Relaxed crystal structures

Cu8Sn (I4/mmm), relaxed in r2SCAN:
{"group": "I4/mmm", "cell": {"a": 7.778, "c": 3.745}, "sites": [["Cu", "8h", 0.3257, 0.3257, 0], ["Cu", "8i", 0.3412, 0, 0], ["Sn", "2a", 0, 0, 0]]}

Cu8Sn (I4/mmm), relaxed in PBEsol:
{"group": "I4/mmm", "cell": {"a": 7.748, "c": 3.724}, "sites": [["Cu", "8h", 0.3258, 0.3258, 0], ["Cu", "8i", 0.341, 0, 0], ["Sn", "2a", 0, 0, 0]]}

NdCu4Si2 (Cmmm), relaxed in r2SCAN:
{"group": "Cmmm", "cell": {"a": 4.074, "b": 12.621, "c": 4.09}, "sites": [["Nd", "2a", 0, 0, 0], ["Cu", "4i", 0, 0.3101, 0], ["Cu", "4j", 0, 0.1912, 0.5], ["Si", "4j", 0, 0.4025, 0.5]]}

NdCu4Si2 (P42/mnm), relaxed in r2SCAN:
{"group": "P4_2/mnm", "cell": {"a": 7.366, "c": 3.854}, "sites": [["Nd", "2b", 0, 0, 0.5], ["Cu", "8i", 0.0863, 0.3431, 0], ["Si", "4g", 0.2192, 0.7808, 0]]}

SrCu3Sb2 (C2/m), relaxed in r2SCAN:
{"group": "C2/m", "cell": {"a": 16.313, "b": 4.291, "c": 7.954, "beta": 114.3}, "sites": [["Sr", "4i", 0.145, 0, 0.0708], ["Cu", "4i", 0.0363, 0, 0.3943], ["Cu", "4i", 0.3044, 0, 0.532], ["Cu", "4i", 0.4168, 0, 0.3895], ["Sb", "4i", 0.192, 0, 0.6864], ["Sb", "4i", 0.4777, 0, 0.79]]}

KCu3Sb2 (C2/m), relaxed in r2SCAN:
{"group": "C2/m", "cell": {"a": 16.208, "b": 4.169, "c": 8.344, "beta": 111.41}, "sites": [["K", "4i", 0.1502, 0, 0.0554], ["Cu", "4i", 0.0356, 0, 0.3946], ["Cu", "4i", 0.3086, 0, 0.5361], ["Cu", "4i", 0.4219, 0, 0.3918], ["Sb", "4i", 0.1864, 0, 0.667], ["Sb", "4i", 0.4703, 0, 0.7844]]}

Cu2Si (Fm-3m), relaxed in r2SCAN:
{"group": "Fm-3m", "cell": {"a": 5.481}, "sites": [["Si", "4a", 0, 0, 0], ["Cu", "8c", 0.25, 0.25, 0.25]]}

YCu4Si2 (Cmmm), relaxed in r2SCAN:
{"group": "Cmmm", "cell": {"a": 3.973, "b": 12.763, "c": 3.99}, "sites": [["Y", "2a", 0, 0, 0], ["Cu", "4i", 0, 0.3122, 0], ["Cu", "4j", 0, 0.189, 0.5], ["Si", "4j", 0, 0.4061, 0.5]]}
